Relaxed structures: P63/mmc Zr2InN(0001) on Fm-3m CaO(100)

6 cells of Zr2InN(0001) on 5 of CaO(100), with [11-20] along [011]; the film is strained by +3.2% and −0.7% in the plane and −1.0% along its normal. The learned potential PET-MAD placed the film on the substrate, for up to three pairs of terminations. DFT then relaxed up to 6 Å on each side of the interface, with the rest of the substrate held and the rest of the film rigid, and the same atoms of each slab alone.

The interface (40 Ca, 12 In, 12 N, 40 O and 24 Zr atoms), relaxed in r2SCAN+rVV10:
128
Lattice="3.3892 0 0 0 16.9459 0 0 0 46.08" pbc="T T F"
Ca 1.695 1.692 6.963
O 3.389 3.386 6.994
Ca 1.695 5.081 6.963
O 3.389 6.775 6.994
Ca 1.695 8.47 6.963
O 3.389 10.165 6.994
Ca 1.695 11.859 6.963
O 3.389 13.554 6.994
Ca 1.695 15.248 6.963
O 3.389 16.943 6.994
Ca 0.001 -0.001 9.329
O 1.694 1.694 9.339
Ca 0.001 3.388 9.329
O 1.694 5.084 9.339
Ca 0.001 6.777 9.329
O 1.694 8.473 9.339
Ca 0.001 10.166 9.329
O 1.694 11.862 9.339
Ca 0.001 13.556 9.329
O 1.694 15.251 9.339
O 0 0 11.721
Ca 1.695 1.695 11.721
O 0 3.389 11.721
Ca 1.695 5.084 11.721
O 0 6.778 11.721
Ca 1.695 8.473 11.721
O 0 10.168 11.721
Ca 1.695 11.862 11.721
O 0 13.557 11.721
Ca 1.695 15.251 11.721
Ca 0 0 14.117
O 1.695 1.695 14.117
Ca 0 3.389 14.117
O 1.695 5.084 14.117
Ca 0 6.778 14.117
O 1.695 8.473 14.117
Ca 0 10.168 14.117
O 1.695 11.862 14.117
Ca 0 13.557 14.117
O 1.695 15.251 14.117
O 0 0 16.514
Ca 1.695 1.695 16.514
O 0 3.389 16.514
Ca 1.695 5.084 16.514
O 0 6.778 16.514
Ca 1.695 8.473 16.514
O 0 10.168 16.514
Ca 1.695 11.862 16.514
O 0 13.557 16.514
Ca 1.695 15.251 16.514
Ca 0 0 18.91
O 1.695 1.695 18.91
Ca 0 3.389 18.91
O 1.695 5.084 18.91
Ca 0 6.778 18.91
O 1.695 8.473 18.91
Ca 0 10.168 18.91
O 1.695 11.862 18.91
Ca 0 13.557 18.91
O 1.695 15.251 18.91
O 0 3.386 21.25
Ca 1.695 1.704 21.293
Ca 1.695 5.072 21.296
Ca 1.695 8.468 21.28
O 0.001 10.123 21.318
Ca 1.695 11.86 21.265
O 0.001 13.6 21.313
Ca 1.695 15.251 21.272
O 0 6.868 21.363
O 0 16.85 21.363
O 1.694 1.666 23.505
O 1.695 5.096 23.509
O 1.697 11.863 23.465
Ca 0.001 3.383 23.719
Ca 0.002 10.285 23.745
Ca 0.002 13.441 23.737
Ca 3.388 0.118 23.834
Ca 0 6.649 23.844
O 1.697 8.645 24.304
O 1.697 15.053 24.313
Zr 1.697 8.814 26.411
Zr 1.697 14.86 26.419
Zr 0.002 11.864 26.948
Zr 0.003 0.653 27.072
Zr 1.697 3.421 27.058
Zr 0.003 6.168 27.109
N 0.003 9.967 28.034
N 1.697 12.876 28.001
N 0.003 15.662 28.087
N 1.697 1.537 28.24
N 1.697 7.203 28.181
N 0.003 4.299 28.302
Zr 0.002 13.768 29.207
Zr 0.003 8.187 29.278
Zr 1.697 10.907 29.269
Zr 1.697 16.531 29.342
Zr 0.003 2.441 29.448
Zr 1.697 5.292 29.444
In 0.002 0.535 31.799
In 1.697 3.36 31.799
In 0.002 6.184 31.799
In 1.697 9.008 31.799
In 0.002 11.833 31.799
In 1.697 14.657 31.799
Zr 0.003 2.45 34.249
Zr 1.697 5.275 34.249
Zr 0.003 8.099 34.249
Zr 1.697 10.924 34.249
Zr 0.003 13.748 34.249
Zr 1.697 16.572 34.249
N 1.698 1.508 35.497
N 0.003 4.332 35.497
N 1.698 7.156 35.497
N 0.003 9.981 35.497
N 1.698 12.805 35.497
N 0.003 15.629 35.497
Zr 0.002 0.565 36.705
Zr 1.697 3.39 36.705
Zr 0.002 6.214 36.705
Zr 1.697 9.038 36.705
Zr 0.002 11.863 36.705
Zr 1.697 14.687 36.705
In 0.011 2.466 39.182
In 1.705 5.291 39.182
In 0.011 8.115 39.182
In 1.705 10.939 39.182
In 0.011 13.764 39.182
In 1.705 16.588 39.182

The strained slab of P63/mmc Zr2InN(0001) alone (12 In, 12 N and 24 Zr atoms), relaxed in r2SCAN+rVV10:
48
Lattice="3.3892 0 0 0 16.9459 0 0 0 25.6" pbc="T T F"
Zr 0.004 0.538 6.681
Zr 1.698 3.362 6.682
Zr 0.004 6.186 6.682
Zr 1.698 9.011 6.682
Zr 0.004 11.835 6.682
Zr 1.698 14.659 6.682
N 1.697 1.488 7.911
N 0.002 4.312 7.911
N 1.697 7.136 7.911
N 0.002 9.961 7.911
N 1.697 12.785 7.911
N 0.003 15.609 7.911
Zr 0.002 2.422 9.109
Zr 1.697 5.246 9.109
Zr 0.002 8.071 9.109
Zr 1.697 10.895 9.109
Zr 0.002 13.719 9.109
Zr 1.697 16.544 9.109
In 0.002 0.516 11.565
In 1.696 3.34 11.565
In 0.002 6.164 11.565
In 1.696 8.989 11.565
In 0.002 11.813 11.565
In 1.696 14.637 11.565
Zr 0.002 2.431 14.016
Zr 1.697 5.255 14.016
Zr 0.002 8.079 14.016
Zr 1.697 10.904 14.016
Zr 0.002 13.728 14.016
Zr 1.697 16.552 14.016
N 1.697 1.488 15.263
N 0.003 4.312 15.263
N 1.697 7.137 15.263
N 0.003 9.961 15.263
N 1.697 12.785 15.263
N 0.003 15.61 15.263
Zr 0.001 0.546 16.471
Zr 1.696 3.37 16.471
Zr 0.001 6.194 16.471
Zr 1.696 9.019 16.471
Zr 0.001 11.843 16.471
Zr 1.696 14.667 16.471
In 0.01 2.447 18.948
In 1.704 5.271 18.948
In 0.01 8.095 18.948
In 1.704 10.92 18.948
In 0.01 13.744 18.948
In 1.704 16.568 18.948

The interface (40 Ca, 12 In, 12 N, 40 O and 24 Zr atoms), relaxed in r2SCAN+rVV10:
128
Lattice="3.3892 0 0 0 16.9459 0 0 0 46.08" pbc="T T F"
Ca 1.695 1.692 6.971
O 3.389 3.386 7.002
Ca 1.695 5.081 6.971
O 3.389 6.775 7.002
Ca 1.695 8.47 6.971
O 3.389 10.165 7.002
Ca 1.695 11.859 6.971
O 3.389 13.554 7.002
Ca 1.695 15.248 6.971
O 3.389 16.943 7.002
Ca 0.001 -0.001 9.337
O 1.694 1.694 9.347
Ca 0.001 3.388 9.337
O 1.694 5.084 9.347
Ca 0.001 6.777 9.337
O 1.694 8.473 9.347
Ca 0.001 10.166 9.337
O 1.694 11.862 9.347
Ca 0.001 13.556 9.337
O 1.694 15.251 9.347
O 0 0 11.729
Ca 1.695 1.695 11.729
O 0 3.389 11.729
Ca 1.695 5.084 11.729
O 0 6.778 11.729
Ca 1.695 8.473 11.729
O 0 10.168 11.729
Ca 1.695 11.862 11.729
O 0 13.557 11.729
Ca 1.695 15.251 11.729
Ca 0 0 14.125
O 1.695 1.695 14.125
Ca 0 3.389 14.125
O 1.695 5.084 14.125
Ca 0 6.778 14.125
O 1.695 8.473 14.125
Ca 0 10.168 14.125
O 1.695 11.862 14.125
Ca 0 13.557 14.125
O 1.695 15.251 14.125
O 0 0 16.522
Ca 1.695 1.695 16.522
O 0 3.389 16.522
Ca 1.695 5.084 16.522
O 0 6.778 16.522
Ca 1.695 8.473 16.522
O 0 10.168 16.522
Ca 1.695 11.862 16.522
O 0 13.557 16.522
Ca 1.695 15.251 16.522
Ca 0 0 18.918
O 1.695 1.695 18.918
Ca 0 3.389 18.918
O 1.695 5.084 18.918
Ca 0 6.778 18.918
O 1.695 8.473 18.918
Ca 0 10.168 18.918
O 1.695 11.862 18.918
Ca 0 13.557 18.918
O 1.695 15.251 18.918
Ca 1.695 1.692 21.301
Ca 1.695 5.094 21.304
O 0.001 6.758 21.282
Ca 1.695 8.472 21.296
O 0 10.17 21.296
Ca 1.695 11.863 21.305
O 0.001 13.573 21.291
Ca 1.695 15.239 21.307
O 0.001 0.062 21.359
O 0.001 3.325 21.36
O 1.696 5.065 23.566
O 1.696 8.441 23.583
O 1.695 11.886 23.61
O 1.696 15.278 23.564
Ca 0.001 6.788 23.683
Ca 0 10.16 23.684
Ca 0.001 13.548 23.7
Ca 0.001 3.481 23.765
Ca 0.001 16.851 23.77
O 1.697 1.681 24.166
In 1.699 1.68 26.455
In 1.7 7.397 26.849
In 0.008 15.604 26.85
In 0.007 4.457 26.852
In 0.007 10.075 26.937
In 1.702 12.91 26.854
Zr 0.007 0.726 29.157
Zr 1.701 3.535 29.276
Zr 0.007 6.359 29.293
Zr 0.008 12.014 29.309
Zr 1.702 14.848 29.334
Zr 1.702 9.194 29.355
N 0.007 2.587 30.499
N 1.702 5.409 30.514
N 0.007 8.248 30.543
N 1.702 11.082 30.541
N 0.007 13.903 30.54
N 1.702 16.755 30.494
Zr 1.702 1.667 31.736
Zr 0.007 4.492 31.736
Zr 1.702 7.316 31.736
Zr 0.007 10.14 31.736
Zr 1.702 12.965 31.736
Zr 0.007 15.789 31.736
In 0.005 0.757 34.184
In 1.7 3.581 34.184
In 0.005 6.406 34.184
In 1.7 9.23 34.184
In 0.005 12.054 34.184
In 1.7 14.879 34.184
Zr 1.703 1.653 36.64
Zr 0.008 4.477 36.64
Zr 1.703 7.301 36.64
Zr 0.008 10.126 36.64
Zr 1.703 12.95 36.64
Zr 0.008 15.774 36.64
N 0.008 2.598 37.818
N 1.703 5.422 37.818
N 0.008 8.246 37.818
N 1.703 11.071 37.818
N 0.008 13.895 37.818
N 1.703 16.719 37.818
Zr 0.007 0.731 39.096
Zr 1.702 3.555 39.096
Zr 0.007 6.379 39.096
Zr 1.702 9.204 39.096
Zr 0.007 12.028 39.096
Zr 1.702 14.852 39.096

The strained slab of P63/mmc Zr2InN(0001) alone (12 In, 12 N and 24 Zr atoms), relaxed in r2SCAN+rVV10:
48
Lattice="3.3892 0 0 0 16.9459 0 0 0 25.6" pbc="T T F"
In 1.704 1.619 6.65
In 0.009 4.444 6.65
In 1.704 7.268 6.65
In 0.009 10.092 6.65
In 1.704 12.917 6.65
In 0.009 15.741 6.65
Zr 0.01 0.706 9.124
Zr 1.705 3.531 9.124
Zr 0.01 6.355 9.124
Zr 1.705 9.179 9.124
Zr 0.01 12.004 9.124
Zr 1.705 14.828 9.124
N 0.01 2.595 10.372
N 1.705 5.419 10.372
N 0.01 8.243 10.372
N 1.705 11.067 10.372
N 0.01 13.892 10.372
N 1.705 16.716 10.372
Zr 1.706 1.659 11.587
Zr 0.011 4.483 11.587
Zr 1.706 7.308 11.587
Zr 0.011 10.132 11.587
Zr 1.706 12.956 11.587
Zr 0.011 15.781 11.587
In 0.009 0.749 14.035
In 1.703 3.573 14.035
In 0.009 6.397 14.035
In 1.703 9.222 14.035
In 0.009 12.046 14.035
In 1.703 14.87 14.035
Zr 1.707 1.644 16.491
Zr 0.012 4.468 16.491
Zr 1.707 7.293 16.491
Zr 0.012 10.117 16.491
Zr 1.707 12.941 16.491
Zr 0.012 15.766 16.491
N 0.012 2.59 17.668
N 1.707 5.414 17.668
N 0.012 8.238 17.668
N 1.707 11.062 17.668
N 0.012 13.887 17.668
N 1.707 16.711 17.668
Zr 0.011 0.723 18.947
Zr 1.705 3.547 18.947
Zr 0.011 6.371 18.947
Zr 1.705 9.195 18.947
Zr 0.011 12.02 18.947
Zr 1.705 14.844 18.947
